Relaxed structures: amorphous Si70Zr21B9 oxynitride with 16% N

A learned potential made each cell by melting and quenching, and DFT then relaxed it at 0 K.

A cell of the glass, with its volume free (B3N11O56Si26Zr8), relaxed in r2SCAN+rVV10:
104
Lattice="11.1182 0 0 0 11.1182 0 0 0 11.1182" pbc="T T T"
Si 11.108 2.865 0.057
O 7.764 7.046 0.059
O 6.582 10.37 0.114
N 0.963 9.748 0.232
O 9.557 2.712 0.439
Si 3.901 3.558 0.462
O 0.849 6.793 0.525
O 3.138 2.121 0.597
N 2.848 4.927 0.589
Zr 4.062 6.745 0.733
O 9.824 8.35 0.69
Si 8.471 7.707 1.38
O 0.802 2.749 1.463
B 1.508 10.108 1.475
Si 6.948 10.317 1.661
O 1.827 0.278 1.822
O 4.761 3.779 1.818
Si 2.098 1.873 1.861
O 5.661 6.506 1.873
O 8.339 11.066 1.92
O 7.473 2.835 2.023
Si 9.071 2.904 1.984
N 7.198 8.691 2.138
O 5.669 11.108 2.246
O 9.689 4.308 2.5
O 8.877 6.728 2.576
O 4.447 8.614 2.642
O 1.787 9.184 2.55
O 2.85 6.727 2.675
Si 5.905 7.787 2.843
O 9.732 1.788 2.993
Si 9.268 0.265 3.2
N 2.638 2.483 3.335
Zr 6.139 3.528 3.34
Zr 2.98 4.673 3.282
Si 2.961 8.232 3.269
O 10.491 10.347 3.259
Si 9.015 5.39 3.513
Si 5.293 0.258 3.777
O 7.544 4.821 3.901
O 3.716 0.159 4.125
O 5.842 1.703 4.22
N 4.645 4.823 4.372
O 5.97 7.265 4.371
O 1.573 5.002 4.531
Zr 0.851 9.95 4.513
O 5.869 9.99 4.469
O 8.374 0.132 4.572
Si 2.748 1.395 4.598
O 9.932 5.63 4.807
N 2.552 8.549 4.89
O 1.377 0.627 5.023
Si 5.317 6.051 5.287
Si 7.984 0.713 6.015
O 3.407 1.902 6.03
Zr 0.299 4.916 5.992
O 10.866 9.46 6.026
Si 5.972 9.738 6.048
O 7.969 2.326 6.13
O 6.412 5.487 6.323
O 4.257 6.885 6.263
Si 3.394 8.256 6.317
O 10.534 3.14 6.416
O 7.132 8.673 6.408
O 6.475 0.141 6.518
N 4.475 9.542 6.886
Si 9.103 3.041 7.094
O 1.951 4.001 7.133
N 9.091 0.18 7.195
O 0.445 6.51 7.221
Si 2.897 2.795 7.357
O 8.622 4.542 7.414
Si 10.154 9.97 7.368
Si 7.197 5.236 7.687
O 2.537 8.035 7.81
Zr 4.344 0.453 7.866
O 4.471 3 7.923
Si 7.75 8.274 7.855
O 9.28 8.732 7.958
O 2.53 1.481 8.309
N 7.512 6.707 8.445
Si 1.229 7.111 8.447
O 0.197 10.471 8.397
B 8.882 0.869 8.483
O 9.037 2.213 8.527
O 6.332 4.283 8.678
B 5.181 3.639 8.945
O 5.873 0.494 9.064
N 6.746 8.964 9.131
Zr 4.205 8.484 9.256
O 3.396 10.462 9.252
O 2.002 6.042 9.409
O 0.314 7.992 9.465
O 8.433 0.136 9.558
Zr 1.423 0.049 9.702
Si 6.96 10.592 9.718
Si 6.811 7.271 9.907
N 5.198 6.881 10.087
O 0.475 1.659 10.229
O 4.744 3.545 10.221
O 0.347 4.335 10.564
Si 1.455 5.473 10.861
O 3.292 8.36 10.944
Si 0.192 8.225 11.104

A cell of the glass, with its volume free (B4N10O55Si25Zr7), relaxed in r2SCAN+rVV10:
101
Lattice="11.212 0 0 0 11.212 0 0 0 11.212" pbc="T T T"
O 4.761 5.196 0.338
N 3.263 0.033 0.629
O 5.778 1.168 0.64
N 8.748 2.43 0.586
O 1.33 1.851 0.729
Zr 5.22 3.131 0.744
O 0.329 7.157 0.688
O 5.444 9.714 0.768
Zr 7.996 9.15 1.002
Si 2.004 10.101 0.965
Si 8.513 4.013 1.11
Si 4.832 0.019 1.28
O 6.903 4.324 1.4
O 6.967 7.056 1.485
O 2.297 8.623 1.591
O 8.223 11.101 1.838
Si 8.954 1.38 1.886
Si 1.041 7.665 2.051
O 1.076 10.787 2.082
Si 0.906 1.181 2.173
N 9.078 7.86 2.177
O 10.515 1.329 2.32
O 9.331 4.546 2.389
O 4.311 2.855 2.468
B 7.921 7.057 2.476
O 1.495 6.342 2.825
N 4.84 0.304 2.99
O 0.048 8.447 3.086
O 8.056 1.928 3.161
B 9.923 8.319 3.276
O 7.098 9.452 3.278
Si 3.793 1.648 3.432
N 2.013 1.698 3.428
Zr 6.883 0.284 3.621
O 7.563 6.792 3.787
O 11.003 2.872 4.335
Zr 9.579 4.141 4.317
O 1.976 4.327 4.257
Si 1.314 5.806 4.342
Si 7.659 8.348 4.365
O 9.289 8.641 4.475
Si 1.39 2.838 4.563
O 4.1 1.953 5.002
N 10.899 5.724 4.958
O 2.291 6.805 5.209
O 7.112 0.9 5.5
O 6.673 8.514 5.578
O 8.47 3.288 5.697
O 5.88 3.195 5.974
O 1.628 2.607 6.146
B 4.597 2.593 6.084
Si 7.296 2.34 6.231
O 4.76 6.707 6.354
Si 10.481 6.31 6.506
Si 3.175 6.447 6.507
O 8.867 6.499 6.681
O 0.037 7.742 6.789
Si 5.672 8.063 6.776
O 2.679 4.999 6.933
N 4.677 9.3 7.184
Si 2.439 3.412 7.302
N 4.016 2.816 7.365
B 7.7 6.321 7.415
O 10.982 5.27 7.647
O 7.236 5.103 7.728
O 2.626 7.512 7.724
O 7.22 2.347 7.864
N 6.893 7.473 7.88
Si 1.044 8.159 7.954
Si 3.392 9.195 8.134
N 1.742 9.717 8.103
Zr 5.669 3.916 8.197
O 1.475 3.469 8.599
O 8.79 9.394 8.56
Si 0.061 4.231 8.862
O 10.057 3.199 8.993
O 4.534 5.42 9.009
Si 7.546 8.483 9.047
O 10.823 11.001 9.023
O 0.482 7.572 9.334
Si 1.152 10.725 9.368
O 8.435 0.627 9.592
O 2.04 0.853 9.551
Si 9.376 10.548 9.567
Zr 8.349 2.561 9.702
O 3.734 9.376 9.746
O 6.415 9.517 9.662
O 6.44 3.604 10.061
O 0.267 5.099 10.223
Si 4.045 6.072 10.396
O 7.874 7.635 10.415
Si 0.879 6.549 10.527
Si 5.117 9.044 10.495
O 2.512 6.444 10.563
O 5.064 7.405 10.607
O 3.642 2.621 10.778
O 1.179 9.936 10.795
Si 2.594 1.432 10.981
O 8.629 4.954 10.97
O 9.383 9.867 11.039
Zr 6.831 5.86 11.078

A cell of the glass, with its volume free (B3N11O56Si26Zr8), relaxed in r2SCAN+rVV10:
104
Lattice="11.1937 0 0 0 11.1937 0 0 0 11.1937" pbc="T T T"
O 0.551 2.411 0.163
O 10.5 8.729 0.333
O 1.739 4.831 0.463
O 7.01 5.515 0.584
N 9.169 1.203 0.757
Si 3.494 9.436 0.792
Si 10.866 1.207 0.854
Si 8.46 6.151 0.933
Si 8.961 9.016 0.901
O 3.066 2.652 1.061
Si 1.607 3.343 1.085
O 8.302 7.66 1.451
O 4.199 8.322 1.8
O 2.697 10.432 1.772
O 9.238 5.321 2.037
O 6.022 2.848 2.188
O 9.164 9.984 2.167
Si 9.108 0.41 2.289
N 10.803 0.91 2.536
O 0.956 3.213 2.586
Zr 4.099 2.31 2.725
B 5.111 8.391 2.844
O 6.089 9.379 2.962
O 4.98 0.547 3.103
N 7.62 0.668 3.056
O 8.647 3.045 3.094
Si 7.168 2.351 3.188
Si 2.385 10.675 3.347
Si 8.836 4.632 3.409
Si 0.756 1.797 3.457
Si 6.259 10.883 3.518
N 2.299 1.137 3.583
O 5.133 7.374 3.778
O 1.019 9.828 3.762
O 3.833 3.902 3.908
O 7.474 5.088 4.121
O 3.526 9.853 4.209
O 10.121 4.925 4.332
O 1.515 5.154 4.43
O 0.171 7.373 4.431
N 6.619 2.512 4.819
O 0.065 1.988 4.923
Si 0.135 5.823 4.876
Si 2.947 4.68 4.982
Si 0.636 8.832 4.981
O 6.429 10.964 5.216
Si 4.887 7.069 5.341
O 3.678 6.022 5.505
Si 6.817 1.217 5.804
Si 3.375 9.48 5.776
Zr 6.827 4.353 5.912
O 10.665 9.394 5.93
O 1.956 8.709 5.956
O 4.565 8.446 6.138
O 2.675 3.691 6.226
O 6.078 6.349 6.209
Si 10.91 2.016 6.471
O 11.076 5.698 6.499
O 3.439 10.891 6.562
O 9.87 3.246 6.655
O 8.043 8.362 6.714
O 8.396 5.299 6.855
O 10.076 0.656 7.066
Si 9.905 4.775 7.171
N 7.393 1.604 7.293
O 5.614 3.669 7.294
Zr 9.596 9.137 7.548
N 0.983 2.074 7.59
Si 2.357 3.063 7.648
Zr 7.237 6.98 7.87
Si 3.543 0.284 8.06
Si 8.67 0.84 8.097
O 3.567 1.979 8.053
O 8.241 10.468 8.334
O 5.09 0.179 8.55
O 9.357 7.368 8.641
Zr 5.681 2.288 8.743
O 2.331 4.21 8.788
O 10.189 4.847 8.753
O 3.629 8.988 8.785
O 5.851 8.196 8.919
Zr 0.318 0.709 9.044
B 4.492 7.944 9.129
N 2.316 10.979 9.091
O 7.153 5.523 9.216
O 11.088 9.771 9.156
N 9.555 1.51 9.369
Si 10.232 6.282 9.518
B 2.688 9.663 9.545
O 0.6 6.721 9.605
O 3.973 6.787 9.619
Zr 2.28 5.75 9.988
Zr 6.407 10.352 9.95
N 6.935 1.106 10.098
O 5.557 3.682 10.176
Si 6.903 4.535 10.474
Si 8.383 1.841 10.598
O 8.124 3.455 10.658
Si 0.451 9.525 10.729
N 2.147 9.073 10.801
O 9.507 6.13 10.909
O 7.955 9.602 10.977
O 4.726 10.017 11.099
O 0.333 11.16 11.139

A cell of the glass, with its volume free (B3N11O56Si26Zr8), relaxed in r2SCAN+rVV10:
104
Lattice="11.1362 0 0 0 11.1362 0 0 0 11.1362" pbc="T T T"
O 5.545 2.757 0.134
O 3.506 4.409 0.385
Si 6.941 6.345 0.416
O 5.261 6.419 0.414
O 3.084 1.415 0.457
Si 9.273 2.659 0.515
O 9.791 4.222 0.708
O 7.001 4.749 0.744
O 1.038 5.548 0.748
Zr 11.038 9.221 0.72
O 6.538 9.956 0.946
B 11.014 0.727 0.97
O 7.864 2.43 1.27
O 10.355 1.829 1.395
Si 6.503 3.298 1.409
Si 2.425 4.983 1.405
O 7.352 7.48 1.469
O 0.745 0.171 1.952
Si 6.5 8.788 2.023
Si 4.671 6.659 2.061
Zr 2.936 0.415 2.217
N 3.021 6.395 2.159
O 4.938 0.428 2.329
O 4.992 8.246 2.291
O 1.004 8.377 2.267
O 1.951 3.82 2.439
O 9.763 9.731 2.546
N 5.694 3.188 2.872
O 5.53 5.729 3.065
Si 1.808 7.235 3.059
Si 5.046 1.679 3.391
O 7.237 9.267 3.366
N 3.309 1.829 3.595
O 0.77 6.088 3.556
O 9.027 7.332 3.581
Si 8.795 8.918 3.606
Si 2.56 3.31 3.845
O 2.063 10.461 3.803
Zr 11.043 10.731 3.919
Si 5.371 4.591 4.329
O 2.49 7.915 4.382
O 3.724 4.266 4.468
Zr 10.211 6.042 4.503
O 5.793 1.118 4.731
N 10.367 1.314 4.776
Si 2.195 9.366 5.002
O 9.341 9.616 4.98
N 1.351 3.426 5.105
O 6.342 3.567 5.303
N 9.741 4.222 5.443
Si 10.87 2.893 5.482
O 5.44 5.739 5.574
O 0.673 9.598 5.579
Si 6.501 2.062 5.85
O 10.584 7.171 5.995
O 3.382 9.781 5.964
O 8.016 1.633 6.176
Si 9.545 1.109 6.35
Si 2.239 4.056 6.417
O 7.877 5.614 6.396
B 8.872 4.649 6.578
O 2.704 5.636 6.558
O 3.336 2.985 6.908
Si 6.306 5.805 6.938
Zr 10.045 8.847 6.86
N 10.702 2.174 7.062
O 5.693 1.875 7.259
O 9.517 10.944 7.305
O 6.062 7.313 7.539
O 5.429 9.842 7.491
Si 3.825 10.072 7.475
O 3.499 0.487 7.835
Si 4.18 1.942 7.771
O 1.236 4.32 7.81
O 9.092 4.272 7.859
Si 2.137 5.756 8.094
Si 6.429 8.744 8.168
N 8.141 8.845 8.203
O 5.881 4.887 8.264
O 2.907 9.115 8.424
O 0.178 9.475 8.372
O 9.837 7.139 8.489
N 1.117 6.995 8.575
Zr 10.519 3.248 8.745
B 10.951 6.512 8.948
Si 1.455 8.662 9.019
O 3.328 5.557 9.132
O 4.152 2.536 9.331
Si 8.672 7.807 9.491
Zr 9.431 10.639 9.492
O 10.691 5.434 9.749
O 6.017 8.953 9.765
Zr 4.793 4.641 9.972
O 7.602 11.13 9.995
O 9.286 2.254 10.065
O 7.699 6.634 10.146
O 5.049 0.232 10.375
O 0.678 3.302 10.4
Si 6.311 10.36 10.548
O 1.425 8.756 10.616
N 9.472 8.762 10.611
Si 4.413 1.659 10.754
N 10.788 11.094 10.956
Si 0.053 4.593 11.09

A cell of the glass, with its volume free (B4N10O55Si25Zr7), relaxed in r2SCAN+rVV10:
101
Lattice="11.1534 0 0 0 11.1534 0 0 0 11.1534" pbc="T T T"
O 0.783 1.022 0.146
O 9.904 2.716 0.085
O 5.09 2.992 0.062
O 7.711 11.105 0.277
Si 4.095 1.821 0.556
Zr 6.771 6.363 0.556
O 10.417 8.401 0.617
N 4.149 8.734 0.686
Si 10.876 1.821 0.999
Si 2.594 9.384 1.072
Si 0.51 7.515 1.178
O 4.973 0.823 1.538
O 6.358 8.05 1.541
O 3.055 2.478 1.617
Si 8.281 0.635 1.651
O 9.906 0.726 1.699
O 5.785 5.112 1.692
B 5.231 8.794 1.708
O 7.721 2.174 1.836
O 1.576 8.439 1.945
O 0.51 2.821 2.004
O 10.965 6.286 1.98
O 2.789 10.647 2.096
O 8.922 4.569 2.526
Si 1.986 3.158 2.601
Si 4.271 11.03 2.647
O 2.298 4.771 2.658
O 5.112 9.654 2.79
B 5.598 4.475 2.852
O 7.884 10.827 2.892
Si 8.06 3.189 3.09
Si 10.13 5.521 3.13
B 3.262 5.391 3.422
N 6.617 3.815 3.722
N 4.466 4.686 3.724
O 9.986 9.374 3.839
O 11.104 4.562 3.94
O 3.03 6.655 3.93
O 4.007 0.614 4.085
O 8.929 2.24 4.084
Si 8.417 9.91 4.108
N 1.98 2.556 4.238
O 9.637 6.712 4.181
O 7.562 8.578 4.33
Si 10.446 8.097 4.729
O 0.877 7.882 4.79
Si 2.754 1.242 4.87
Si 5.654 4.56 4.966
Si 2.182 7.006 5.258
O 6.24 5.982 5.418
Zr 0.639 3.789 5.541
O 8.473 10.787 5.511
Zr 7.697 7.225 5.812
Zr 9.285 1.539 5.903
O 9.632 3.708 6.011
N 1.725 5.54 5.995
O 9.781 8.258 6.206
N 2.365 0.616 6.343
O 5.152 3.795 6.297
O 2.98 7.85 6.426
O 0.14 1.995 6.57
O 8.712 5.969 7.047
O 10.562 10.914 7.016
O 7.762 1.896 7.054
Si 0.826 0.593 7.191
O 7.328 8.586 7.167
Si 9.541 4.66 7.317
B 1.194 5.672 7.308
O 0.048 4.878 7.486
Zr 8.952 9.556 7.568
Si 4.503 4.341 7.698
O 4.255 5.933 7.678
O 5.333 1.038 7.854
O 3.213 3.365 7.932
Si 3.249 7.185 7.906
Si 6.867 1.294 8.24
Zr 3.409 1.392 8.238
N 1.749 6.444 8.374
O 9.074 3.91 8.65
N 1.475 0.503 8.711
O 7.626 11.043 8.67
O 5.562 4.104 8.876
O 3.79 8.272 8.994
O 10.625 7.461 9.314
O 7.002 2.106 9.631
Si 0.722 6.464 9.718
N 8.676 9.115 9.718
O 5.935 9.601 10.054
Si 7.45 10.185 10.12
Si 6.218 3.41 10.164
O 0.051 5.074 10.164
Si 1.831 0.311 10.33
O 5.597 6.962 10.287
Si 4.832 8.4 10.262
N 3.365 1.09 10.367
Zr 9.382 4.407 10.501
Si 9.558 7.934 10.466
O 7.282 4.445 10.8
O 1.912 9.907 10.849
O 8.749 6.566 10.981
O 1.421 7.006 11.073

A cell of the glass, with its volume free (B3N11O56Si26Zr8), relaxed in r2SCAN+rVV10:
104
Lattice="11.0622 0 0 0 11.0622 0 0 0 11.0622" pbc="T T T"
O 0.325 0.107 0.065
O 5.404 1.144 0.124
O 6.497 9.46 0.117
B 0.454 1.499 0.153
Si 6.092 2.656 0.21
O 9.094 9.103 0.212
O 0.756 4.762 0.368
Si 3.008 8.825 0.357
Si 3.63 4.385 0.86
O 7.473 2.749 1.035
O 5.003 3.572 0.987
Si 4.421 0.219 1.103
B 0.989 3.625 1.076
N 0.131 2.335 1.296
N 2.392 3.437 1.578
O 3.781 5.83 1.58
O 9.34 0.308 1.688
Si 6.348 9.217 1.736
Si 9.226 9.761 1.671
O 5.823 7.689 1.833
O 3.216 8.414 1.938
O 3.536 1.192 2.115
Si 4.318 7.238 2.201
N 5.265 10.409 2.307
B 2.684 2.256 2.402
O 7.824 9.294 2.44
Si 10.226 1.445 2.479
Si 7.884 3.389 2.454
O 8.668 4.821 2.473
O 10.536 9.251 2.451
N 8.968 2.321 3.248
O 6.449 3.526 3.262
O 2.187 2.227 3.645
O 0.029 4.415 3.621
N 0.012 0.611 3.811
Si 9.575 5.084 3.842
O 4.468 7.13 3.799
Si 10.72 9.965 3.902
Zr 4.422 11.052 4.178
N 9.87 6.689 4.295
Si 5.365 3.356 4.431
O 4.12 4.486 4.386
Zr 1.74 4.02 4.474
O 0.918 9.09 4.534
O 4.694 1.925 4.593
O 7.192 6.243 4.721
O 2.357 6.12 4.809
O 9.392 9.638 4.761
Si 8.69 2.413 4.923
Si 3.991 6.106 4.908
N 8.726 4.149 5.116
Zr 8.39 7.946 5.242
O 7.308 1.602 5.3
O 5.953 10.501 5.254
Si 0.308 1.302 5.427
Zr 0.485 6.984 5.413
O 3.095 10.146 5.381
Si 7.385 4.983 5.69
O 6.132 3.856 5.782
N 9.831 1.765 5.959
N 1.266 2.664 5.982
Si 1.647 9.704 5.952
Si 6.779 0.391 6.272
O 0.623 5.125 6.279
O 4.733 6.465 6.265
O 0.774 11.053 6.303
O 6.867 8.072 6.547
O 9.84 7.616 6.721
N 1.214 8.419 6.947
O 8.031 10.728 6.982
Si 0.771 3.788 7.192
O 7.125 5.52 7.226
Si 6.082 6.821 7.176
O 5.734 0.963 7.451
Si 9.465 2.258 7.557
O 7.961 2.74 7.658
Zr 5.976 3.015 7.937
O 4.474 4.362 7.887
Si 10.866 8.195 7.876
O 10.498 3.417 8.009
O 1.871 4.123 8.347
O 9.83 0.9 8.405
O 10.358 9.679 8.435
Si 8.788 10.459 8.393
O 2.407 11.06 8.368
O 4.366 9.256 8.532
O 5.559 6.968 8.687
O 2.859 6.876 8.813
O 8.067 8.915 8.846
Si 3.365 3.789 8.899
O 3.897 2.252 9.048
O 11.011 7.034 8.993
Zr 4.175 0.087 9.084
Si 4.207 7.737 9.111
Zr 0.647 0.245 9.169
O 8.068 0.009 9.783
O 6.377 3.209 9.818
O 0.948 2.038 10.027
Zr 1.415 6.33 10.089
O 3.288 4.636 10.336
Si 7.846 9.528 10.317
O 4.168 7.876 10.735
O 1.607 8.138 10.956
N 3.46 10.446 11.051
